Relaxed structures: Cmc21 MoP2(010) on Pm-3m Ti3AlN(110)

8 cells of MoP2(010) on 5 of Ti3AlN(110), with [102] along [1-1-2]; the film is strained by −0.9% and −4.4% in the plane and +1.3% along its normal. The learned potential PET-MAD placed the film on the substrate, for up to three pairs of terminations. DFT then relaxed up to 6 Å on each side of the interface, with the rest of the substrate held and the rest of the film rigid, and the same atoms of each slab alone.

The interface (20 Al, 48 Mo, 20 N, 96 P and 60 Ti atoms), relaxed in r2SCAN+rVV10:
244
Lattice="-8.2193 5.8119 0 -4.1096 -11.6238 0 0 0 40.96" pbc="T T F"
Ti -4.115 -8.716 6.78
Ti -8.225 -2.904 6.78
Ti -4.115 -2.904 6.78
Ti -8.225 2.908 6.78
Ti -4.115 2.908 6.78
Al -4.112 -11.62 7.026
N -6.161 -8.714 6.958
Al -8.222 -5.808 7.026
Al -4.112 -5.808 7.026
N -10.271 -2.902 6.958
N -6.161 -2.902 6.958
N -2.051 -2.902 6.958
Al -8.222 0.004 7.026
Al -4.112 0.004 7.026
N -6.161 2.91 6.958
Ti -10.278 -7.212 8.249
Ti -6.168 -7.212 8.249
Ti -10.278 -4.407 8.245
Ti -6.169 -4.407 8.245
Ti -2.059 -4.407 8.245
Ti -10.278 -1.4 8.249
Ti -6.168 -1.4 8.249
Ti -2.059 -1.4 8.249
Ti -6.169 1.405 8.245
Ti -2.059 1.405 8.245
Al -4.112 -8.717 9.765
N -10.278 -5.809 9.767
Ti -8.225 -5.815 9.839
N -6.168 -5.809 9.767
Ti -4.115 -5.815 9.839
N -2.059 -5.809 9.767
Al -8.221 -2.905 9.765
Al -4.112 -2.905 9.765
Ti -8.225 -0.003 9.839
N -6.168 0.003 9.767
Ti -4.115 -0.003 9.839
N -2.059 0.003 9.767
Ti -0.005 -0.003 9.839
Al -8.221 2.907 9.765
Al -4.112 2.907 9.765
Ti -6.165 -7.264 11.225
Ti -10.272 -4.362 11.23
Ti -6.163 -4.362 11.23
Ti -2.053 -4.362 11.23
Ti -10.274 -1.452 11.225
Ti -6.165 -1.452 11.225
Ti -2.055 -1.452 11.225
Ti -6.163 1.45 11.23
Ti -2.053 1.45 11.23
Ti -6.165 4.36 11.225
Ti -8.219 -8.698 12.63
Ti -4.116 -2.957 12.58
Ti -8.211 -2.865 12.632
Al -8.177 0.004 12.616
Ti -4.139 -8.811 12.696
N -6.181 -8.721 12.741
Al -8.208 -5.815 12.705
Al -4.162 -5.85 12.671
N -10.281 -2.961 12.659
N -6.164 -2.896 12.699
N -2.042 -2.863 12.664
Al -4.12 -0.006 12.685
Ti -8.194 2.889 12.664
N -6.151 2.912 12.725
Al -8.218 5.797 12.705
Ti -2.104 -4.441 13.949
Ti -6.227 -4.392 14.144
Ti -10.337 -1.525 14.068
Ti -10.169 -7.222 14.208
Ti -10.131 -4.397 14.196
Ti -6.015 -1.456 14.188
Ti -2.2 -1.484 14.2
Ti -6.01 1.449 14.189
Ti -2.235 1.436 14.212
Ti -6.245 -7.284 14.273
Ti -8.185 0.065 15.267
Al -4.061 -2.951 15.441
Al -8.198 -2.792 15.364
Ti -4.137 -11.587 15.458
Al -4.063 -8.706 15.497
Ti -4.077 -5.794 15.479
N -10.201 -0.073 15.454
Al -8.206 2.95 15.475
Al -4.171 2.879 15.592
N -2.185 0.032 15.674
N -10.217 -5.799 15.779
N -6.172 -5.766 15.774
N -6.232 -0.013 15.761
Ti -8.174 -5.719 16.121
Ti -4.261 -0.044 16.123
Ti -1.97 -4.282 16.669
Ti -5.926 -9.989 17.104
Ti -5.836 -4.181 17.145
Ti -1.991 -1.45 17.055
Ti -9.993 -1.269 17.153
Ti -6.594 1.508 17.211
Ti -6.918 -1.293 17.289
Ti -6.419 4.393 17.3
Ti -10.448 -4.45 17.385
Ti -5.696 -6.956 17.494
P -8.161 -3.585 17.596
P -8.063 -7.548 17.75
P -4.612 -2.025 17.817
P -3.784 -8.55 17.892
P -3.651 -5.437 17.92
P -0.174 -0.022 17.934
P -8.617 2.6 18.148
P -4.027 1.08 18.28
Mo -8.031 -5.819 19.54
P -5.525 -5.159 19.54
Mo -2.15 -4.428 19.532
P -8.325 -0.867 19.481
Mo -5.873 -0.106 19.568
Mo -4.932 2.882 19.631
Mo -4.432 -10.101 19.719
P -5.83 -8.167 19.715
Mo -3.677 -7.062 19.719
P -10.412 -6.747 19.736
P -9.412 -3.85 19.7
Mo -6.971 -3.006 19.676
P -3.444 -2.4 19.691
Mo -1.195 -1.438 19.69
P -7.114 1.912 19.738
P -2.54 0.549 19.796
P -8.032 -7.415 21.395
P -2.312 -5.933 21.41
P -1.261 -3.139 21.444
P -5.9 -1.64 21.404
P -4.878 1.206 21.431
P -3.331 -8.816 21.46
P -7.033 -4.534 21.485
P -0.247 -0.167 21.501
Mo -10.319 -5.111 21.649
Mo -4.666 -3.702 21.587
Mo -9.283 -2.198 21.555
Mo -3.575 -0.793 21.624
Mo -8.203 0.65 21.579
Mo -7.197 3.571 21.65
Mo -6.735 -9.463 21.652
Mo -5.77 -6.537 21.663
P -4.848 -8.456 22.918
P -9.464 -7.029 22.917
P -3.821 -5.596 22.887
P -8.494 -4.088 22.945
P -2.783 -2.725 22.889
P -7.389 -1.244 22.878
P -1.761 0.241 22.934
P -6.359 1.656 22.903
P -6.603 -6.323 23.958
P -11.227 -4.87 23.958
P -5.576 -3.417 23.958
P -10.199 -1.964 23.958
P -4.548 -0.511 23.958
P -9.172 0.942 23.958
P -3.521 2.395 23.958
P -8.144 3.848 23.958
Mo -3.872 -8.752 25.201
Mo -8.495 -7.299 25.201
Mo -2.844 -5.846 25.201
Mo -7.468 -4.393 25.201
Mo -1.817 -2.94 25.201
Mo -6.44 -1.487 25.201
Mo -0.789 -0.034 25.201
Mo -5.413 1.419 25.201
P -6.164 -9.625 25.457
P -5.137 -6.719 25.457
P -9.76 -5.266 25.457
P -4.109 -3.813 25.457
P -8.733 -2.361 25.457
P -3.082 -0.907 25.457
P -7.705 0.545 25.457
P -6.678 3.451 25.457
P -3.854 -10.35 27.049
P -2.827 -7.444 27.049
P -7.45 -5.992 27.049
P -1.8 -4.538 27.049
P -6.423 -3.085 27.049
P -0.772 -1.633 27.049
P -5.396 -0.18 27.049
P -4.368 2.726 27.049
Mo -6.188 -8.027 27.303
Mo -10.811 -6.574 27.303
Mo -5.16 -5.121 27.303
Mo -9.783 -3.668 27.303
Mo -4.133 -2.215 27.303
Mo -8.756 -0.762 27.303
Mo -3.105 0.691 27.303
Mo -7.729 2.144 27.303
P -5.322 -9.954 28.547
P -4.294 -7.048 28.547
P -8.918 -5.595 28.547
P -3.267 -4.142 28.547
P -7.89 -2.689 28.547
P -2.239 -1.236 28.547
P -6.863 0.217 28.547
P -5.835 3.123 28.547
P -7.14 -7.762 29.596
P -6.112 -4.856 29.596
P -10.736 -3.403 29.596
P -5.085 -1.95 29.596
P -9.708 -0.497 29.596
P -4.058 0.956 29.596
P -8.681 2.409 29.596
P -7.654 5.315 29.596
Mo -4.383 -10.211 30.848
Mo -3.355 -7.305 30.848
Mo -7.978 -5.852 30.848
Mo -2.328 -4.399 30.848
Mo -6.951 -2.946 30.848
Mo -1.3 -1.493 30.848
Mo -5.924 -0.04 30.848
Mo -4.896 2.866 30.848
P -5.667 -8.179 31.079
P -10.291 -6.726 31.079
P -4.64 -5.273 31.079
P -9.263 -3.82 31.079
P -3.612 -2.367 31.079
P -8.236 -0.914 31.079
P -2.585 0.538 31.079
P -7.208 1.992 31.079
Mo -6.682 -9.484 32.849
P -3.355 -8.893 32.797
P -7.978 -7.44 32.797
Mo -5.655 -6.578 32.849
P -2.327 -5.987 32.797
Mo -10.278 -5.125 32.849
P -6.951 -4.534 32.797
Mo -4.628 -3.672 32.849
P -1.3 -3.081 32.797
Mo -9.251 -2.219 32.849
P -5.923 -1.628 32.797
Mo -3.6 -0.766 32.849
P -0.273 -0.175 32.797
Mo -8.223 0.687 32.849
P -4.896 1.278 32.797
Mo -7.196 3.593 32.849
P -4.891 -8.469 34.276
P -9.514 -7.016 34.276
P -3.863 -5.563 34.276
P -8.487 -4.11 34.276
P -2.836 -2.657 34.276
P -7.459 -1.204 34.276
P -1.808 0.249 34.276
P -6.432 1.702 34.276

The strained slab of Cmc21 MoP2(010) alone (48 Mo and 96 P atoms), relaxed in r2SCAN+rVV10:
144
Lattice="-8.2193 5.8119 0 -4.1096 -11.6238 0 0 0 30.24" pbc="T T F"
P -7.185 -7.739 7.107
P -6.157 -4.833 7.107
P -10.781 -3.38 7.107
P -5.13 -1.927 7.107
P -9.753 -0.474 7.107
P -4.103 0.979 7.107
P -8.726 2.432 7.107
P -7.698 5.338 7.107
Mo -4.365 -10.2 8.468
Mo -3.338 -7.294 8.468
Mo -7.961 -5.841 8.468
Mo -2.31 -4.388 8.468
Mo -6.934 -2.935 8.468
Mo -1.283 -1.482 8.468
Mo -5.906 -0.029 8.468
Mo -4.879 2.877 8.468
P -5.681 -8.155 8.633
P -10.304 -6.702 8.633
P -4.653 -5.249 8.633
P -9.277 -3.796 8.633
P -3.626 -2.343 8.633
P -8.249 -0.89 8.633
P -2.599 0.563 8.633
P -7.222 2.016 8.633
P -3.383 -8.881 10.287
P -8.007 -7.428 10.287
P -2.356 -5.975 10.287
P -6.979 -4.522 10.287
P -1.329 -3.069 10.287
P -5.952 -1.616 10.287
P -0.301 -0.163 10.287
P -4.924 1.29 10.287
Mo -6.725 -9.458 10.508
Mo -5.697 -6.552 10.508
Mo -10.321 -5.099 10.508
Mo -4.67 -3.646 10.508
Mo -9.293 -2.193 10.508
Mo -3.643 -0.74 10.508
Mo -8.266 0.713 10.508
Mo -7.238 3.619 10.508
P -4.845 -8.467 11.777
P -9.468 -7.014 11.777
P -3.818 -5.561 11.777
P -8.441 -4.108 11.777
P -2.79 -2.655 11.777
P -7.414 -1.202 11.777
P -1.763 0.251 11.777
P -6.386 1.704 11.777
P -6.628 -6.299 12.826
P -11.251 -4.846 12.826
P -5.601 -3.393 12.826
P -10.224 -1.94 12.826
P -4.573 -0.487 12.826
P -9.197 0.966 12.826
P -3.546 2.418 12.826
P -8.169 3.872 12.826
Mo -3.896 -8.728 14.068
Mo -8.52 -7.275 14.068
Mo -2.869 -5.822 14.068
Mo -7.492 -4.369 14.068
Mo -1.841 -2.916 14.068
Mo -6.465 -1.463 14.068
Mo -0.814 -0.01 14.068
Mo -5.437 1.443 14.068
P -6.189 -9.602 14.325
P -5.162 -6.696 14.325
P -9.785 -5.243 14.325
P -4.134 -3.79 14.325
P -8.758 -2.337 14.325
P -3.107 -0.884 14.325
P -7.73 0.569 14.325
P -6.703 3.475 14.325
P -3.879 -10.327 15.917
P -2.852 -7.421 15.917
P -7.475 -5.968 15.917
P -1.824 -4.515 15.917
P -6.448 -3.062 15.917
P -0.797 -1.609 15.917
P -5.42 -0.156 15.917
P -4.393 2.75 15.917
Mo -6.212 -8.003 16.171
Mo -10.836 -6.55 16.171
Mo -5.185 -5.097 16.171
Mo -9.808 -3.644 16.171
Mo -4.157 -2.191 16.171
Mo -8.781 -0.738 16.171
Mo -3.13 0.715 16.171
Mo -7.753 2.168 16.171
P -5.346 -9.93 17.415
P -4.319 -7.024 17.415
P -8.942 -5.571 17.415
P -3.292 -4.118 17.415
P -7.915 -2.665 17.415
P -2.264 -1.212 17.415
P -6.888 0.241 17.415
P -5.86 3.147 17.415
P -7.165 -7.738 18.464
P -6.137 -4.832 18.464
P -10.76 -3.379 18.464
P -5.11 -1.926 18.464
P -9.733 -0.473 18.464
P -4.082 0.98 18.464
P -8.706 2.432 18.464
P -7.678 5.338 18.464
Mo -4.407 -10.187 19.716
Mo -3.38 -7.281 19.716
Mo -8.003 -5.828 19.716
Mo -2.352 -4.375 19.716
Mo -6.976 -2.922 19.716
Mo -1.325 -1.469 19.716
Mo -5.948 -0.016 19.716
Mo -4.921 2.89 19.716
P -5.692 -8.155 19.947
P -10.315 -6.703 19.947
P -4.665 -5.25 19.947
P -9.288 -3.797 19.947
P -3.637 -2.344 19.947
P -8.261 -0.891 19.947
P -2.61 0.562 19.947
P -7.233 2.015 19.947
Mo -6.707 -9.46 21.717
P -3.38 -8.869 21.665
P -8.003 -7.416 21.665
Mo -5.68 -6.554 21.717
P -2.352 -5.963 21.665
Mo -10.303 -5.101 21.717
P -6.975 -4.51 21.665
Mo -4.652 -3.648 21.717
P -1.325 -3.057 21.665
Mo -9.276 -2.195 21.717
P -5.948 -1.604 21.665
Mo -3.625 -0.742 21.717
P -0.297 -0.151 21.665
Mo -8.248 0.711 21.717
P -4.921 1.302 21.665
Mo -7.221 3.617 21.717
P -4.915 -8.445 23.144
P -9.539 -6.992 23.144
P -3.888 -5.539 23.144
P -8.511 -4.086 23.144
P -2.861 -2.633 23.144
P -7.484 -1.18 23.144
P -1.833 0.273 23.144
P -6.456 1.726 23.144

The interface (20 Al, 48 Mo, 20 N, 96 P and 60 Ti atoms), relaxed in r2SCAN+rVV10:
244
Lattice="-8.2193 5.8119 0 -4.1096 -11.6238 0 0 0 43.2" pbc="T T F"
Ti -6.167 -10.118 7.497
Ti -10.277 -4.306 7.497
Ti -6.167 -4.306 7.497
Ti -2.057 -4.306 7.497
Ti -6.167 1.506 7.497
N -10.277 -5.913 8.494
N -6.167 -5.913 8.494
N -10.277 -0.101 8.494
N -6.167 -0.101 8.494
N -2.057 -0.101 8.494
Ti -8.221 -5.959 8.616
Ti -4.112 -5.959 8.616
Ti -8.221 -0.147 8.616
Ti -4.112 -0.147 8.616
Ti -8.221 5.665 8.616
Al -4.111 -8.908 8.712
Al -8.221 -3.097 8.712
Al -4.111 -3.097 8.712
Al -8.221 2.715 8.712
Al -4.111 2.715 8.712
Ti -6.167 -7.449 9.843
Ti -10.277 -1.637 9.843
Ti -6.167 -1.637 9.843
Ti -2.058 -1.637 9.843
Ti -6.167 4.175 9.843
Ti -10.274 -4.522 10.144
Ti -6.165 -4.522 10.144
Ti -2.055 -4.522 10.144
Ti -6.165 1.29 10.144
Ti -2.055 1.29 10.144
Ti -4.115 -8.778 11.523
N -6.169 -8.727 11.462
Al -8.222 -5.887 11.478
Al -4.112 -5.887 11.478
Ti -8.225 -2.966 11.523
Ti -4.115 -2.966 11.523
N -10.279 -2.915 11.462
N -6.169 -2.915 11.462
N -2.059 -2.915 11.462
Al -8.222 -0.075 11.478
Al -4.112 -0.075 11.478
Ti -8.225 2.845 11.523
Ti -4.115 2.845 11.523
N -6.169 2.897 11.462
Al -8.222 5.737 11.478
Ti -6.164 -7.265 12.924
Ti -10.274 -4.359 12.924
Ti -6.164 -4.359 12.924
Ti -2.055 -4.359 12.924
Ti -10.274 -1.453 12.924
Ti -6.164 -1.453 12.924
Ti -2.055 -1.453 12.924
Ti -6.164 1.453 12.924
Ti -2.055 1.453 12.924
Ti -6.164 4.359 12.924
Ti -4.125 -5.921 14.278
Ti -4.118 -0.085 14.285
Al -8.224 2.875 14.335
Al -4.132 -8.809 14.416
Ti -8.206 -5.865 14.363
N -10.279 -5.824 14.387
N -6.171 -5.848 14.411
Al -8.207 -2.952 14.393
Al -4.13 -2.98 14.379
N -10.271 -0.023 14.379
Ti -8.211 -0.031 14.374
N -6.166 -0.002 14.398
N -2.064 -0.009 14.413
Al -4.083 2.848 14.366
Ti -8.239 5.717 14.406
Ti -10.352 -1.622 15.716
Ti -6.041 4.231 15.74
Ti -6.157 -7.453 15.807
Ti -6.094 -1.574 15.775
Ti -2.222 -1.56 15.797
Ti -2.166 -4.57 15.948
Ti -10.289 -4.592 16.008
Ti -6.057 -4.544 15.976
Ti -6 1.304 15.965
Ti -2.237 1.287 16.012
Al -8.192 -0.129 17.148
Ti -8.216 2.738 17.069
Al -8.168 -5.957 17.241
Al -4.117 -6.029 17.153
N -2.108 -3.032 17.228
Al -0.089 -0.24 17.21
N -6.125 2.874 17.211
Ti -8.185 -3.151 17.329
N -10.206 -3.009 17.265
N -6.157 -2.979 17.279
Al -4.147 -0.182 17.28
Ti -4.069 -9.051 17.417
N -6.183 -8.877 17.398
Ti -4.137 -3.05 17.534
Ti -4.128 2.781 17.842
Ti -10.247 -1.429 18.461
Ti -5.853 -7.517 18.775
Ti -6.477 -1.651 18.804
Ti -6.385 4.175 18.758
Ti -1.814 -1.911 18.929
P -4.188 -1.656 19.406
P -8.175 2.457 19.373
P -8.137 -6.982 19.498
P -7.424 -3.893 19.744
P -3.722 -8.45 19.801
P -2.659 -5.28 19.838
P -0.739 0.213 19.773
P -5.274 1.642 19.838
Mo -6.618 -5.909 21.11
Mo -11.226 -4.511 21.141
Mo -5.559 -2.974 21.14
Mo -7.626 -8.785 21.151
P -5.348 -7.925 21.243
P -9.96 -6.579 21.208
P -4.326 -5.047 21.224
Mo -10.164 -1.517 21.194
P -7.737 -0.761 21.163
Mo -4.491 -0.167 21.241
Mo -8.09 4.214 21.224
P -8.92 -3.578 21.27
P -2.912 -2.21 21.295
P -2.252 0.794 21.279
Mo -9.079 1.38 21.257
P -6.745 2.195 21.384
P -7.596 -7.172 22.959
P -12.228 -5.724 22.987
P -6.609 -4.317 22.954
P -11.232 -2.877 22.95
P -5.516 -1.443 22.978
P -10.206 0.035 23.023
P -4.519 1.515 23.004
P -9.127 2.95 23.034
Mo -8.917 -5.18 23.148
Mo -5.314 -9.522 23.162
Mo -4.281 -6.629 23.158
Mo -3.226 -3.738 23.196
Mo -7.868 -2.28 23.156
Mo -2.187 -0.814 23.216
Mo -6.806 0.589 23.2
Mo -5.791 3.535 23.217
P -5.126 -4.714 24.44
P -9.751 -3.273 24.44
P -6.142 -7.616 24.457
P -10.767 -6.168 24.464
P -4.062 -1.822 24.478
P -8.707 -0.379 24.462
P -3.045 1.098 24.477
P -7.649 2.52 24.492
P -4.37 -9.796 25.515
P -3.342 -6.89 25.515
P -7.965 -5.437 25.515
P -2.315 -3.984 25.515
P -6.938 -2.531 25.515
P -1.287 -1.078 25.515
P -5.911 0.375 25.515
P -4.883 3.281 25.515
Mo -7.101 -7.367 26.758
Mo -11.725 -5.914 26.758
Mo -6.074 -4.461 26.758
Mo -10.697 -3.008 26.758
Mo -5.046 -1.555 26.758
Mo -9.67 -0.102 26.758
Mo -4.019 1.351 26.758
Mo -8.642 2.804 26.758
P -5.836 -9.399 27.014
P -4.809 -6.494 27.014
P -9.432 -5.041 27.014
P -3.781 -3.588 27.014
P -8.405 -2.135 27.014
P -2.754 -0.682 27.014
P -7.377 0.771 27.014
P -6.35 3.677 27.014
P -8.146 -8.675 28.606
P -7.119 -5.768 28.606
P -11.742 -4.316 28.606
P -6.091 -2.863 28.606
P -10.714 -1.41 28.606
P -5.064 0.043 28.606
P -9.687 1.496 28.606
P -8.66 4.402 28.606
Mo -4.785 -8.092 28.86
Mo -9.409 -6.639 28.86
Mo -3.758 -5.186 28.86
Mo -8.381 -3.733 28.86
Mo -2.731 -2.28 28.86
Mo -7.354 -0.827 28.86
Mo -1.703 0.626 28.86
Mo -6.327 2.079 28.86
P -6.679 -9.071 30.104
P -5.651 -6.165 30.104
P -10.275 -4.712 30.104
P -4.624 -3.259 30.104
P -9.247 -1.806 30.104
P -3.596 -0.353 30.104
P -8.22 1.1 30.104
P -7.192 4.006 30.104
P -3.833 -8.357 31.154
P -8.456 -6.904 31.154
P -2.806 -5.451 31.154
P -7.429 -3.998 31.154
P -1.778 -2.545 31.154
P -6.402 -1.092 31.154
P -0.751 0.361 31.154
P -5.374 1.814 31.154
Mo -7.618 -8.814 32.406
Mo -6.59 -5.908 32.406
Mo -11.214 -4.455 32.406
Mo -5.563 -3.002 32.406
Mo -10.186 -1.549 32.406
Mo -4.536 -0.096 32.406
Mo -9.159 1.357 32.406
Mo -8.132 4.263 32.406
P -5.306 -7.94 32.636
P -9.929 -6.487 32.636
P -4.278 -5.034 32.636
P -8.902 -3.581 32.636
P -3.251 -2.128 32.636
P -7.874 -0.675 32.636
P -2.223 0.778 32.636
P -6.847 2.231 32.636
Mo -5.318 -9.541 34.406
P -7.618 -7.226 34.354
Mo -4.291 -6.635 34.406
P -12.241 -5.773 34.354
Mo -8.914 -5.182 34.406
P -6.591 -4.32 34.354
Mo -3.263 -3.729 34.406
P -11.214 -2.867 34.354
Mo -7.886 -2.276 34.406
P -5.563 -1.414 34.354
Mo -2.236 -0.823 34.406
P -10.187 0.039 34.354
Mo -6.859 0.63 34.406
P -4.536 1.492 34.354
P -9.159 2.945 34.354
Mo -5.832 3.536 34.406
P -6.082 -7.65 35.833
P -10.706 -6.197 35.833
P -5.055 -4.744 35.833
P -9.678 -3.291 35.833
P -4.027 -1.838 35.833
P -8.651 -0.385 35.833
P -3 1.068 35.833
P -7.623 2.521 35.833
